Relaxed surfaces of Ni3Ge (Pm-3m)

Miller indices refer to the conventional cell with roughly a = 3.5 Å. A slab's termination, or an adsorbate's site, needn't be the most stable one. Unless it was free, the lattice is the bulk crystal's, which may come from another functional.

A (111) slab with N added as an adsorbate (Ge15NNi45), relaxed in RPBE with the first 36 atoms held:
61
Lattice="7.655 4.4196 0 0 8.8393 0 0 0 22.3137" pbc="T T F"
Ge 0 0 5.664
Ge 2.552 4.42 5.664
Ge 5.103 8.839 5.664
Ni 1.274 2.211 5.785
Ni 3.829 2.211 5.785
Ni 0 4.417 5.785
Ni 5.103 4.417 5.785
Ni 1.278 6.631 5.785
Ni 3.826 6.631 5.785
Ni 6.381 6.631 5.785
Ni 2.552 8.837 5.785
Ni 6.377 11.05 5.785
Ni 1.272 0.734 7.825
Ge 0 2.946 7.822
Ge 5.103 2.946 7.822
Ni 2.552 2.951 7.825
Ni 1.28 5.154 7.825
Ni 3.824 5.154 7.825
Ni 6.383 5.154 7.825
Ni 0 7.371 7.825
Ge 2.552 7.366 7.822
Ni 5.103 7.371 7.825
Ni 3.831 9.574 7.825
Ni 6.375 9.574 7.825
Ni 0 1.473 9.907
Ge 2.552 1.473 9.907
Ni 1.276 3.683 9.907
Ni 3.828 3.683 9.907
Ni 6.379 3.683 9.907
Ge 0 5.893 9.907
Ni 2.552 5.893 9.907
Ge 5.103 5.893 9.907
Ni 1.276 8.103 9.907
Ni 3.828 8.103 9.907
Ni 6.379 8.103 9.907
Ni 5.103 10.312 9.907
Ni 1.267 2.19 11.974
Ni 3.814 2.227 11.974
Ni 0 4.406 12.036
Ge 2.542 4.425 11.975
Ni 5.082 4.422 11.974
Ni 1.288 6.636 12.036
Ni 3.841 6.647 11.974
Ni 6.388 6.609 11.974
Ge 0 8.828 11.975
Ni 2.573 8.842 11.974
Ge 5.113 8.845 11.975
Ni 6.367 11.056 12.036
Ni 2.482 2.969 14.007
Ni 6.364 5.085 14.007
Ni 3.773 5.206 14.007
Ni 5.173 7.388 14.007
Ni 1.292 9.504 14.007
Ni 3.882 9.625 14.007
Ge 0 2.799 14.121
Ge 4.976 3.02 14.121
Ge 2.679 7.44 14.121
Ni 1.245 5.174 14.192
Ni 0 7.331 14.192
Ni 6.41 9.594 14.192
N 0 5.893 15.236

A (111) slab with N added as an adsorbate (Ge15NNi45), relaxed in RPBE with the first 36 atoms held:
61
Lattice="7.655 4.4196 0 0 8.8393 0 0 0 22.3137" pbc="T T F"
Ge 0 0 5.664
Ge 2.552 4.42 5.664
Ge 5.103 8.839 5.664
Ni 1.274 2.211 5.785
Ni 3.829 2.211 5.785
Ni 0 4.417 5.785
Ni 5.103 4.417 5.785
Ni 1.278 6.631 5.785
Ni 3.826 6.631 5.785
Ni 6.381 6.631 5.785
Ni 2.552 8.837 5.785
Ni 6.377 11.05 5.785
Ni 1.272 0.734 7.825
Ge 0 2.946 7.822
Ge 5.103 2.946 7.822
Ni 2.552 2.951 7.825
Ni 1.28 5.154 7.825
Ni 3.824 5.154 7.825
Ni 6.383 5.154 7.825
Ni 0 7.371 7.825
Ge 2.552 7.366 7.822
Ni 5.103 7.371 7.825
Ni 3.831 9.574 7.825
Ni 6.375 9.574 7.825
Ni 0 1.473 9.907
Ge 2.552 1.473 9.907
Ni 1.276 3.683 9.907
Ni 3.828 3.683 9.907
Ni 6.379 3.683 9.907
Ge 0 5.893 9.907
Ni 2.552 5.893 9.907
Ge 5.103 5.893 9.907
Ni 1.276 8.103 9.907
Ni 3.828 8.103 9.907
Ni 6.379 8.103 9.907
Ni 5.103 10.312 9.907
Ge 0 0 11.931
Ni 1.253 2.195 12.01
Ni 3.809 2.199 11.979
Ni 0 4.441 11.979
Ge 2.552 4.42 11.988
Ni 5.128 4.407 12.01
Ni 3.846 6.619 11.979
Ni 6.402 6.614 12.01
Ni 1.274 6.657 12.01
Ni 2.527 8.827 12.01
Ge 5.103 8.839 11.988
Ni 6.381 11.076 12.01
Ni 2.492 2.943 14.033
Ni 3.86 5.107 14.034
Ni 1.302 5.211 14.033
Ni 5.163 7.363 14.033
Ni 3.795 9.527 14.034
Ni 6.353 9.63 14.033
Ni 1.266 0.732 14.144
Ge 4.974 2.872 14.118
Ge 0 3.096 14.118
Ni 6.389 5.151 14.144
Ge 2.681 7.292 14.118
Ni 0 7.378 14.144
N 0 0 15.165

A (111) slab with O added as an adsorbate (Ge15Ni45O), relaxed in RPBE with the first 36 atoms held:
61
Lattice="7.655 4.4196 0 0 8.8393 0 0 0 22.3137" pbc="T T F"
Ge 0 0 5.664
Ge 2.552 4.42 5.664
Ge 5.103 8.839 5.664
Ni 1.274 2.211 5.785
Ni 3.829 2.211 5.785
Ni 0 4.417 5.785
Ni 5.103 4.417 5.785
Ni 1.278 6.631 5.785
Ni 3.826 6.631 5.785
Ni 6.381 6.631 5.785
Ni 2.552 8.837 5.785
Ni 6.377 11.05 5.785
Ni 1.272 0.734 7.825
Ge 0 2.946 7.822
Ge 5.103 2.946 7.822
Ni 2.552 2.951 7.825
Ni 1.28 5.154 7.825
Ni 3.824 5.154 7.825
Ni 6.383 5.154 7.825
Ni 0 7.371 7.825
Ge 2.552 7.366 7.822
Ni 5.103 7.371 7.825
Ni 3.831 9.574 7.825
Ni 6.375 9.574 7.825
Ni 0 1.473 9.907
Ge 2.552 1.473 9.907
Ni 1.276 3.683 9.907
Ni 3.828 3.683 9.907
Ni 6.379 3.683 9.907
Ge 0 5.893 9.907
Ni 2.552 5.893 9.907
Ge 5.103 5.893 9.907
Ni 1.276 8.103 9.907
Ni 3.828 8.103 9.907
Ni 6.379 8.103 9.907
Ni 5.103 10.312 9.907
Ge 0 0 11.984
Ni 1.262 2.197 12.002
Ni 3.818 2.204 11.976
Ni 0 4.431 11.976
Ge 2.552 4.42 11.989
Ni 5.122 4.414 12.002
Ni 1.271 6.648 12.002
Ni 3.837 6.624 11.976
Ni 6.393 6.616 12.002
Ni 2.533 8.834 12.002
Ge 5.103 8.839 11.989
Ni 6.384 11.068 12.002
Ni 2.513 2.939 14.026
Ni 3.854 5.126 14.026
Ni 1.289 5.194 14.026
Ni 5.142 7.358 14.026
Ni 3.801 9.546 14.026
Ni 6.366 9.614 14.026
Ni 1.256 0.725 14.14
Ge 5.018 2.897 14.106
Ge 0 3.044 14.106
Ni 6.399 5.145 14.14
Ge 2.637 7.317 14.106
Ni 0 7.389 14.14
O 0 0 15.342

A (111) slab with O added as an adsorbate (Ge15Ni45O), relaxed in RPBE with the first 36 atoms held:
61
Lattice="7.655 4.4196 0 0 8.8393 0 0 0 22.3137" pbc="T T F"
Ge 0 0 5.664
Ge 2.552 4.42 5.664
Ge 5.103 8.839 5.664
Ni 1.274 2.211 5.785
Ni 3.829 2.211 5.785
Ni 0 4.417 5.785
Ni 5.103 4.417 5.785
Ni 1.278 6.631 5.785
Ni 3.826 6.631 5.785
Ni 6.381 6.631 5.785
Ni 2.552 8.837 5.785
Ni 6.377 11.05 5.785
Ni 1.272 0.734 7.825
Ge 0 2.946 7.822
Ge 5.103 2.946 7.822
Ni 2.552 2.951 7.825
Ni 1.28 5.154 7.825
Ni 3.824 5.154 7.825
Ni 6.383 5.154 7.825
Ni 0 7.371 7.825
Ge 2.552 7.366 7.822
Ni 5.103 7.371 7.825
Ni 3.831 9.574 7.825
Ni 6.375 9.574 7.825
Ni 0 1.473 9.907
Ge 2.552 1.473 9.907
Ni 1.276 3.683 9.907
Ni 3.828 3.683 9.907
Ni 6.379 3.683 9.907
Ge 0 5.893 9.907
Ni 2.552 5.893 9.907
Ge 5.103 5.893 9.907
Ni 1.276 8.103 9.907
Ni 3.828 8.103 9.907
Ni 6.379 8.103 9.907
Ni 5.103 10.312 9.907
Ni 1.267 2.187 11.971
Ni 3.812 2.229 11.971
Ni 0 4.403 12.031
Ge 2.539 4.427 11.98
Ni 5.079 4.424 11.971
Ni 1.29 6.638 12.031
Ni 3.843 6.648 11.971
Ni 6.388 6.607 11.971
Ge 0 8.824 11.98
Ni 2.576 8.843 11.971
Ge 5.116 8.847 11.98
Ni 6.365 11.057 12.031
Ni 2.494 2.956 14.003
Ni 6.359 5.102 14.003
Ni 3.791 5.201 14.003
Ni 5.161 7.375 14.003
Ni 1.296 9.522 14.003
Ni 3.864 9.621 14.003
Ge 0 2.821 14.107
Ge 4.994 3.009 14.107
Ni 1.271 5.159 14.146
Ni 0 7.36 14.146
Ge 2.661 7.429 14.107
Ni 6.384 9.579 14.146
O 0 5.893 15.278

A (111) slab with O added as an adsorbate (Ge15Ni45O), relaxed in RPBE with the first 36 atoms held:
61
Lattice="7.655 4.4196 0 0 8.8393 0 0 0 22.3137" pbc="T T F"
Ge 0 0 5.664
Ge 2.552 4.42 5.664
Ge 5.103 8.839 5.664
Ni 1.274 2.211 5.785
Ni 3.829 2.211 5.785
Ni 0 4.417 5.785
Ni 5.103 4.417 5.785
Ni 1.278 6.631 5.785
Ni 3.826 6.631 5.785
Ni 6.381 6.631 5.785
Ni 2.552 8.837 5.785
Ni 6.377 11.05 5.785
Ni 1.272 0.734 7.825
Ge 0 2.946 7.822
Ge 5.103 2.946 7.822
Ni 2.552 2.951 7.825
Ni 1.28 5.154 7.825
Ni 3.824 5.154 7.825
Ni 6.383 5.154 7.825
Ni 0 7.371 7.825
Ge 2.552 7.366 7.822
Ni 5.103 7.371 7.825
Ni 3.831 9.574 7.825
Ni 6.375 9.574 7.825
Ni 0 1.473 9.907
Ge 2.552 1.473 9.907
Ni 1.276 3.683 9.907
Ni 3.828 3.683 9.907
Ni 6.379 3.683 9.907
Ge 0 5.893 9.907
Ni 2.552 5.893 9.907
Ge 5.103 5.893 9.907
Ni 1.276 8.103 9.907
Ni 3.828 8.103 9.907
Ni 6.379 8.103 9.907
Ni 5.103 10.312 9.907
Ge 0 0.02 12.001
Ni 1.25 2.218 12.034
Ni 0 4.444 11.961
Ge 2.552 4.417 11.98
Ni 5.123 4.408 12.008
Ni 1.284 6.639 11.978
Ni 3.835 6.623 11.971
Ni 6.405 6.638 12.034
Ni 2.532 8.827 12.008
Ge 5.103 8.836 11.98
Ni 3.82 11.042 11.971
Ni 6.371 11.059 11.978
Ni 2.568 2.961 14.009
Ni 1.287 5.163 14.018
Ni 3.817 5.158 14.02
Ni 0 7.323 14.006
Ni 5.087 7.381 14.009
Ni 3.838 9.578 14.02
Ni 6.368 9.582 14.018
Ni 6.319 5.087 14.096
Ge 2.57 7.336 14.138
Ni 1.336 9.506 14.096
Ge 5.085 11.755 14.138
Ge 0 3.069 14.228
O 0 1.437 15.24
